Relaxed structures: Fm-3m VN(100) on Fm-3m MgO(100)

5 cells of VN(100) on 5 of MgO(100), with [03-1] along [01-3]; the film is strained by +2.1% and +2.1% in the plane and −0.9% along its normal. The learned potential PET-MAD placed the film on the substrate, for up to three pairs of terminations. DFT then relaxed up to 6 Å on each side of the interface, with the rest of the substrate held and the rest of the film rigid, and the same atoms of each slab alone.

The interface (45 Mg, 30 N, 45 O and 30 V atoms), relaxed in r2SCAN+rVV10:
150
Lattice="2.9591 5.9181 0 -5.9181 2.9591 0 0 0 43.2" pbc="T T F"
O -1.482 1.479 6.787
Mg -2.962 2.959 6.803
Mg -0.003 2.959 6.803
O -4.441 4.438 6.787
O -1.482 4.438 6.787
O 1.477 4.438 6.787
Mg -2.962 5.918 6.803
Mg -0.003 5.918 6.803
Mg 2.956 5.918 6.803
O -1.482 7.397 6.787
Mg -1.482 1.479 8.891
O -2.962 2.958 8.91
O -0.003 2.959 8.91
Mg -4.441 4.439 8.891
Mg -1.482 4.439 8.891
Mg 1.477 4.439 8.891
O -2.962 5.918 8.91
O -0.003 5.918 8.91
O 2.956 5.918 8.91
Mg -1.482 7.397 8.891
O -1.481 1.479 11.003
Mg -2.961 2.959 10.985
Mg -0.002 2.959 10.985
O -4.44 4.438 11.003
O -1.481 4.438 11.003
O 1.478 4.438 11.003
Mg -2.961 5.918 10.985
Mg -0.002 5.918 10.985
Mg 2.957 5.918 10.985
O -1.481 7.397 11.003
O 0 0 13.085
Mg -1.48 1.48 13.085
O -2.959 2.959 13.085
O 0 2.959 13.085
Mg -4.439 4.439 13.085
Mg -1.48 4.439 13.085
Mg 1.48 4.439 13.085
O -2.959 5.918 13.085
O 0 5.918 13.085
Mg -1.48 7.398 13.085
Mg 0 0 15.178
O -1.48 1.48 15.178
Mg -2.959 2.959 15.178
Mg 0 2.959 15.178
O -4.439 4.439 15.178
O -1.48 4.439 15.178
O 1.48 4.439 15.178
Mg -2.959 5.918 15.178
Mg 0 5.918 15.178
O -1.48 7.398 15.178
O 0 0 17.27
Mg -1.48 1.48 17.27
O -2.959 2.959 17.27
O 0 2.959 17.27
Mg -4.439 4.439 17.27
Mg -1.48 4.439 17.27
Mg 1.48 4.439 17.27
O -2.959 5.918 17.27
O 0 5.918 17.27
Mg -1.48 7.398 17.27
O -1.48 1.477 19.373
Mg -2.959 2.96 19.369
Mg 0.001 2.958 19.369
O -4.438 4.439 19.371
O -1.482 4.438 19.371
O 1.48 4.439 19.37
Mg -2.958 5.918 19.371
Mg -0.002 5.916 19.37
Mg 2.958 5.915 19.369
O -1.479 7.396 19.367
Mg -1.478 1.487 21.475
O -2.971 2.959 21.465
O 0.011 2.964 21.459
Mg -4.448 4.435 21.471
Mg -1.475 4.417 21.478
Mg 1.464 4.441 21.47
O -2.949 5.928 21.481
O -0.015 5.916 21.474
Mg -1.465 7.403 21.46
O -2.955 8.853 21.467
O -1.472 1.479 23.509
Mg -2.946 5.913 23.516
Mg 2.934 5.909 23.547
Mg 0.015 2.937 23.613
Mg -2.962 2.971 23.602
O -4.454 4.436 23.551
O -1.484 4.405 23.593
O 1.465 4.458 23.618
Mg -0.002 5.931 23.574
O -1.455 7.398 23.691
N 0.522 2.997 26.103
N -3.44 3.595 26.12
N -1.187 5.497 26.234
N -2.984 7.805 26.241
N -1.772 1.192 26.347
V -1.034 7.523 26.346
V -1.429 3.572 26.369
V 1.014 4.951 26.413
V 0.494 0.995 26.452
V -3.358 5.644 26.496
V -1.932 1.31 28.159
V 0.51 3.192 28.195
V -3.634 3.537 28.205
V -1.064 5.251 28.235
N 0.261 1.052 28.335
N -1.549 3.277 28.29
N 0.98 5.149 28.35
N -3.27 5.685 28.324
N -0.903 7.396 28.331
V -2.813 7.881 28.336
N -1.674 1.267 30.322
N 0.577 3.117 30.297
N -3.486 3.53 30.302
N -1.265 5.344 30.311
V 0.472 1.061 30.375
V -1.414 3.196 30.408
V 0.755 5.321 30.381
V -3.438 5.572 30.359
V -0.801 7.313 30.437
N -2.926 7.776 30.367
N 0.283 0.981 32.347
V -1.788 1.276 32.347
V 0.579 3.052 32.347
N -1.492 3.348 32.347
V -3.564 3.644 32.347
N 0.875 5.123 32.347
V -1.197 5.419 32.347
N -3.268 5.715 32.347
N -0.901 7.49 32.347
V -2.972 7.786 32.347
N -1.78 1.277 34.368
N 0.588 3.052 34.368
N -3.555 3.644 34.368
N -1.188 5.419 34.368
N -2.963 7.787 34.368
V 0.292 0.98 34.45
V -1.483 3.347 34.45
V 0.884 5.122 34.45
V -3.259 5.714 34.45
V -0.892 7.49 34.45
V -1.785 1.277 36.248
V 0.582 3.052 36.248
V -3.56 3.644 36.248
V -1.193 5.419 36.248
V -2.969 7.787 36.248
N 0.291 0.983 36.474
N -1.485 3.35 36.474
N 0.882 5.125 36.474
N -3.26 5.717 36.474
N -0.893 7.493 36.474

The strained slab of Fm-3m VN(100) alone (30 N and 30 V atoms), relaxed in r2SCAN+rVV10:
60
Lattice="2.9591 5.9181 0 -5.9181 2.9591 0 0 0 24" pbc="T T F"
N 0.447 2.867 6.837
N -3.727 3.444 6.844
N -1.975 1.085 6.886
N -1.428 5.215 6.876
N -3.151 7.62 6.976
V 0.148 0.782 7.147
V -1.509 3.101 7.096
V 0.608 5.041 7.119
V -3.552 5.362 7.12
V -1.158 7.478 7.103
V -2.124 1.066 8.945
V 0.263 3.003 8.887
V -3.906 3.356 8.939
V -1.282 5.075 8.875
N 0.001 0.897 9.029
N -1.797 3.103 8.989
N 0.762 4.94 9.038
N -3.499 5.479 8.966
N -1.131 7.19 9.016
V -3.022 7.733 9.046
V 0.247 0.843 11.034
N -1.913 1.131 11.019
N 0.354 2.932 10.984
N -3.708 3.334 10.99
N -1.501 5.226 10.976
V -1.607 3.274 11.076
V 0.572 5.071 11.094
V -3.666 5.346 11.08
V -0.98 7.104 11.095
N -3.179 7.599 11.053
N 0.074 0.784 13.031
V -1.997 1.08 13.031
V 0.37 2.856 13.031
N -1.701 3.151 13.031
V -3.772 3.447 13.031
N 0.666 4.927 13.031
V -1.405 5.223 13.031
N -3.476 5.519 13.031
N -1.109 7.294 13.031
V -3.181 7.59 13.031
V 0.084 0.783 15.135
N -1.988 1.08 15.052
N 0.379 2.856 15.052
V -1.692 3.151 15.135
N -3.764 3.448 15.052
V 0.675 4.926 15.135
N -1.396 5.223 15.052
V -3.467 5.518 15.135
V -1.1 7.293 15.135
N -3.172 7.59 15.052
V -1.994 1.08 16.932
V 0.374 2.856 16.932
V -3.769 3.448 16.932
V -1.402 5.223 16.932
V -3.177 7.59 16.932
N 0.082 0.786 17.158
N -1.693 3.154 17.158
N 0.674 4.929 17.158
N -3.469 5.521 17.158
N -1.102 7.296 17.158
